Relaxed crystal structures

Ag3Ga (P63/mmc), relaxed in r2SCAN:
{"group": "P6_3/mmc", "cell": {"a": 5.783, "c": 4.67}, "sites": [["Ag", "6h", 0.832, 0.664, 0.25], ["Ga", "2c", "1/3", "2/3", 0.25]]}

Au3Ga (P63/mmc), relaxed in r2SCAN:
{"group": "P6_3/mmc", "cell": {"a": 5.992, "c": 4.433}, "sites": [["Au", "6h", 0.8288, 0.6576, 0.25], ["Ga", "2c", "1/3", "2/3", 0.25]]}

AuGa (P63/mmc), relaxed in r2SCAN:
{"group": "P6_3/mmc", "cell": {"a": 3.879, "c": 5.738}, "sites": [["Au", "2a", 0, 0, 0], ["Ga", "2c", "1/3", "2/3", 0.25]]}

Au2In2Ga (P63/mmc), relaxed in r2SCAN:
{"group": "P6_3/mmc", "cell": {"a": 4.336, "c": 13.496}, "sites": [["Au", "4f", "1/3", "2/3", 0.1494], ["In", "4f", "1/3", "2/3", 0.9317], ["Ga", "2b", 0, 0, 0.25]]}

Au3Ga2Sn (P63/mmc), relaxed in r2SCAN:
{"group": "P6_3/mmc", "cell": {"a": 4.028, "c": 17.223}, "sites": [["Au", "2a", 0, 0, 0], ["Au", "4e", 0, 0, 0.1597], ["Ga", "4f", "1/3", "2/3", 0.0793], ["Sn", "2d", "1/3", "2/3", 0.75]]}
